Relaxed structures: Ba2OFAt

In Ba2OFAt, one Ba atom in 12 (5-fold site) was replaced by Na, K or La. All runs used one cell of 30 atoms, in which the atoms and the lattice relaxed.

Ba2OFAt (C2/m), relaxed in r2SCAN:
{"group": "C2/m", "cell": {"a": 14.348, "b": 4.396, "c": 10.84, "beta": 119.38}, "sites": [["At", "4i", 0.1708, 0.5, 0.632], ["Ba", "4i", 0.0332, 0, 0.2939], ["Ba", "4i", 0.1499, 0.5, 0.0578], ["F", "4i", 0.1554, 0, 0.9346], ["O", "4i", 0.0312, 0.5, 0.1716]]}

Ba2OFAt (C2/m), relaxed in r2SCAN+rVV10:
{"group": "C2/m", "cell": {"a": 14.229, "b": 4.373, "c": 10.704, "beta": 119.27}, "sites": [["At", "4i", 0.1712, 0.5, 0.6328], ["Ba", "4i", 0.0339, 0, 0.2975], ["Ba", "4i", 0.1501, 0.5, 0.0577], ["F", "4i", 0.155, 0, 0.9327], ["O", "4i", 0.032, 0.5, 0.1741]]}

Na substituting for Ba (5-fold site) in Ba2OFAt (C2/m), 1 in 12, spin-polarized, relaxed in r2SCAN:
30
Lattice="7.0967 -6.6034 0.0863 7.0967 6.6034 0.0863 -5.2285 0 9.3105" pbc="T T T"
Ba 9 -4.361 0.616
F 4.604 -2.201 0.625
Ba 9 -0.041 0.616
F 4.611 2.294 0.609
F 11.708 -0.093 0.695
Ba 9.006 4.402 0.695
O 6.65 -4.402 1.671
O 6.65 -0.001 1.671
O 6.686 4.402 1.684
Ba -1.106 0.054 2.698
Ba 6.04 -2.201 2.819
Ba 5.99 2.147 2.785
At 2.724 0.018 3.471
At 9.809 -2.201 3.613
At 9.821 2.183 3.557
At -0.923 -2.201 5.913
At -0.905 2.207 5.886
At 6.191 -0.006 5.972
Ba 3.036 -2.201 6.627
Ba 2.824 2.197 6.711
Ba 9.921 0.004 6.797
O 2.358 -4.4 7.753
O 2.358 -0.002 7.753
O 2.167 4.402 8.003
F -2.701 -0.007 8.72
Ba 0.047 -4.454 8.806
F 4.502 -2.201 8.782
Ba 0.047 0.051 8.806
F 4.395 2.209 8.807
Na -0.037 4.402 9.083

Na substituting for Ba (5-fold site) in Ba2OFAt (C2/m), 1 in 12, spin-polarized, relaxed in PBEsol:
30
Lattice="7.0147 -6.4736 0.0622 7.0147 6.4736 0.0622 -5.1989 0 9.2426" pbc="T T T"
Ba 8.904 -4.273 0.595
F 4.51 -2.158 0.618
Ba 8.904 -0.042 0.595
F 4.558 2.241 0.599
F 11.572 -0.084 0.661
Ba 8.825 4.316 0.654
O 6.575 -4.308 1.627
O 6.575 -0.007 1.627
O 6.595 4.316 1.759
Ba -1.097 0.021 2.705
Ba 5.936 -2.158 2.78
Ba 5.918 2.137 2.768
At 2.69 0.02 3.445
At 9.704 2.138 3.507
At 9.676 -2.158 3.555
At -0.923 -2.158 5.848
At -0.911 2.168 5.817
At 6.104 -0.01 5.879
Ba 2.972 -2.158 6.543
Ba 2.779 2.187 6.614
Ba 9.794 -0.029 6.676
O 2.292 -4.307 7.689
O 2.292 -0.009 7.689
O 2.172 4.316 7.81
F -2.703 -0.004 8.644
Ba -0.001 -4.364 8.719
F 4.421 -2.158 8.663
Ba -0.001 0.048 8.719
F 4.312 2.162 8.706
Na 0.014 4.316 8.993

Na substituting for Ba (5-fold site) in Ba2OFAt (C2/m), 1 in 12, spin-polarized, relaxed in r2SCAN+rVV10:
30
Lattice="7.0349 -6.5654 0.0993 7.0349 6.5654 0.0993 -5.1644 0 9.1861" pbc="T T T"
Ba 8.93 -4.333 0.626
F 4.565 -2.188 0.64
Ba 8.93 -0.044 0.626
F 4.575 2.288 0.617
F 11.61 -0.1 0.716
Ba 8.924 4.377 0.706
O 6.597 -4.376 1.682
O 6.597 -0.001 1.682
O 6.616 4.377 1.689
Ba -1.098 0.049 2.692
Ba 5.985 -2.188 2.828
Ba 5.937 2.139 2.791
At 2.704 0.022 3.432
At 9.739 2.167 3.531
At 9.729 -2.188 3.584
At -0.898 -2.188 5.843
At -0.884 2.2 5.829
At 6.151 -0.011 5.928
Ba 3.032 -2.188 6.52
Ba 2.814 2.191 6.609
Ba 9.849 -0.002 6.708
O 2.357 -4.37 7.645
O 2.357 -0.007 7.645
O 2.146 4.377 7.9
F -2.66 -0.009 8.594
Ba 0.062 -4.428 8.698
F 4.513 -2.188 8.66
Ba 0.062 0.051 8.698
F 4.375 2.197 8.693
Na -0.033 4.377 8.958

K substituting for Ba (5-fold site) in Ba2OFAt (C2/m), 1 in 12, spin-polarized, relaxed in r2SCAN:
30
Lattice="7.177 -6.632 0.0538 7.177 6.632 0.0538 -5.3319 0 9.353" pbc="T T T"
Ba 9.061 -4.408 0.607
F 4.657 -2.211 0.615
Ba 9.061 -0.013 0.607
Ba 9.126 4.421 0.624
F 11.763 0.021 0.741
F 4.586 2.19 0.688
O 6.717 -4.421 1.662
O 6.717 0 1.662
O 6.824 4.421 1.708
Ba -1.113 0.053 2.726
Ba 6.108 -2.211 2.801
Ba 6.064 2.157 2.78
At 2.748 -0.002 3.477
At 9.925 2.213 3.531
At 9.921 -2.211 3.564
At -0.927 -2.211 5.927
At -0.94 2.216 5.911
At 6.237 -0.006 5.965
Ba 2.949 -2.211 6.644
Ba 10.081 0.036 6.726
Ba 2.904 2.175 6.672
O 2.324 -4.439 7.769
O 2.324 0.018 7.769
O 2.358 4.421 7.858
Ba 0.006 -4.461 8.837
F 4.334 -2.211 8.814
F -2.748 0.006 8.753
Ba 0.006 0.04 8.837
F 4.429 2.205 8.807
K -0.168 4.421 8.827

K substituting for Ba (5-fold site) in Ba2OFAt (C2/m), 1 in 12, spin-polarized, relaxed in PBEsol:
30
Lattice="7.0932 -6.5024 0.0343 7.0932 6.5024 0.0343 -5.2944 0 9.2643" pbc="T T T"
Ba 8.968 -4.32 0.593
F 4.569 -2.167 0.605
Ba 8.968 -0.015 0.593
Ba 8.952 4.335 0.598
F 11.621 0.023 0.712
F 4.528 2.144 0.678
O 6.641 -4.331 1.617
O 6.641 -0.004 1.617
O 6.725 4.335 1.739
Ba -1.091 0.005 2.715
Ba 6.002 2.162 2.749
Ba 6.006 -2.167 2.763
At 2.717 -0.001 3.447
At 9.788 -2.167 3.514
At 9.81 2.168 3.482
At -0.945 2.171 5.827
At -0.924 -2.167 5.852
At 6.148 -0.004 5.861
Ba 2.901 -2.167 6.551
Ba 9.952 -0.001 6.603
Ba 2.858 2.168 6.569
O 2.264 -4.348 7.69
O 2.264 0.013 7.69
O 2.337 4.335 7.69
Ba -0.039 -4.375 8.728
F 4.283 -2.167 8.69
F -2.745 0.006 8.661
Ba -0.039 0.04 8.728
F 4.348 2.161 8.695
K -0.128 4.335 8.734

K substituting for Ba (5-fold site) in Ba2OFAt (C2/m), 1 in 12, spin-polarized, relaxed in r2SCAN+rVV10:
30
Lattice="7.1152 -6.5925 0.0663 7.1152 6.5925 0.0663 -5.2689 0 9.2333" pbc="T T T"
Ba 8.989 -4.381 0.616
F 4.616 -2.197 0.629
Ba 8.989 -0.014 0.616
Ba 9.045 4.395 0.63
F 4.551 2.184 0.698
F 11.666 0.013 0.764
O 6.661 -4.395 1.676
O 6.661 0 1.676
O 6.755 4.395 1.716
Ba -1.106 0.051 2.724
Ba 6.051 -2.197 2.811
Ba 6.009 2.146 2.791
At 2.727 -0.001 3.436
At 9.841 -2.197 3.534
At 9.842 2.199 3.503
At -0.905 -2.197 5.86
At 6.195 -0.01 5.919
At -0.921 2.208 5.853
Ba 2.943 -2.197 6.541
Ba 10.01 0.027 6.636
Ba 2.895 2.17 6.569
O 2.32 -4.411 7.665
O 2.32 0.016 7.665
O 2.346 4.395 7.753
F -2.705 0.005 8.627
Ba 0.019 -4.436 8.732
F 4.327 -2.197 8.702
Ba 0.019 0.041 8.732
F 4.41 2.193 8.694
K -0.145 4.395 8.72

La substituting for Ba (5-fold site) in Ba2OFAt (C2/m), 1 in 12, spin-polarized, relaxed in r2SCAN:
30
Lattice="7.1362 -6.6092 0.0481 7.1362 6.6092 0.0481 -5.3089 0 9.3647" pbc="T T T"
Ba 8.969 -4.396 0.593
F 4.564 -2.203 0.623
Ba 8.969 -0.01 0.593
F 4.541 2.308 0.649
Ba 8.988 4.406 0.61
F 11.678 -0.105 0.698
O 6.574 4.406 1.529
O 6.641 -4.389 1.678
O 6.641 -0.018 1.678
Ba 6.018 -2.203 2.812
Ba -1.107 0.065 2.758
Ba 6.029 2.139 2.806
At 2.713 -0.001 3.466
At 9.849 2.204 3.514
At 9.843 -2.203 3.557
At -0.936 -2.203 5.916
At 6.234 -0.046 6.013
At -0.902 2.249 5.965
Ba 3.023 -2.203 6.626
Ba 9.995 0.055 6.736
Ba 2.859 2.148 6.688
O 2.34 -4.329 7.779
O 2.34 -0.077 7.779
O 2.098 4.406 7.913
F -2.712 -0.008 8.727
Ba 0.016 -4.438 8.836
F 4.608 -2.203 8.808
Ba 0.016 0.032 8.836
F 4.424 2.211 8.776
La 0.14 4.406 8.958

La substituting for Ba (5-fold site) in Ba2OFAt (C2/m), 1 in 12, spin-polarized, relaxed in PBEsol:
30
Lattice="7.051 -6.5246 0.0397 7.051 6.5246 0.0397 -5.2556 0 9.2174" pbc="T T T"
Ba 8.863 -4.345 0.586
F 4.509 -2.175 0.618
Ba 8.863 -0.005 0.586
F 4.509 2.275 0.619
Ba 8.871 4.35 0.607
F 11.56 -0.101 0.659
O 6.485 4.35 1.503
O 6.562 -4.335 1.647
O 6.562 -0.014 1.647
Ba -1.094 0.057 2.734
Ba 5.945 -2.175 2.776
Ba 5.957 2.118 2.774
At 2.679 0 3.424
At 9.73 -2.175 3.492
At 9.73 2.175 3.463
At -0.924 -2.175 5.807
At 6.158 -0.056 5.908
At -0.893 2.231 5.868
Ba 2.976 -2.175 6.5
Ba 9.871 0.047 6.593
Ba 2.82 2.128 6.554
O 2.301 -4.283 7.645
O 2.301 -0.067 7.645
O 2.061 4.35 7.773
F -2.699 -0.012 8.582
F 4.352 2.187 8.622
Ba 0.003 -4.372 8.681
F 4.53 -2.175 8.657
Ba 0.003 0.022 8.681
La 0.104 4.35 8.798

La substituting for Ba (5-fold site) in Ba2OFAt (C2/m), 1 in 12, spin-polarized, relaxed in r2SCAN+rVV10:
30
Lattice="7.0827 -6.5714 0.0635 7.0827 6.5714 0.0635 -5.2481 0 9.2361" pbc="T T T"
Ba 8.903 -4.37 0.607
F 4.53 -2.19 0.64
Ba 8.903 -0.011 0.607
Ba 8.926 4.381 0.623
F 11.589 -0.108 0.728
F 4.506 2.298 0.664
O 6.525 4.381 1.537
O 6.593 -4.366 1.696
O 6.593 -0.015 1.696
Ba 5.97 -2.19 2.823
Ba -1.1 0.055 2.753
Ba 5.983 2.135 2.816
At 2.697 0.002 3.423
At 9.773 -2.19 3.527
At 9.78 2.189 3.486
At -0.91 -2.19 5.855
At -0.878 2.237 5.9
At 6.205 -0.047 5.964
Ba 3.018 -2.19 6.518
Ba 9.948 0.051 6.641
Ba 2.866 2.14 6.577
O 2.339 -4.307 7.664
O 2.339 -0.074 7.664
O 2.108 4.381 7.793
F -2.67 -0.007 8.599
Ba 0.033 -4.414 8.728
F 4.596 -2.19 8.69
Ba 0.033 0.033 8.728
F 4.413 2.197 8.663
La 0.15 4.381 8.836
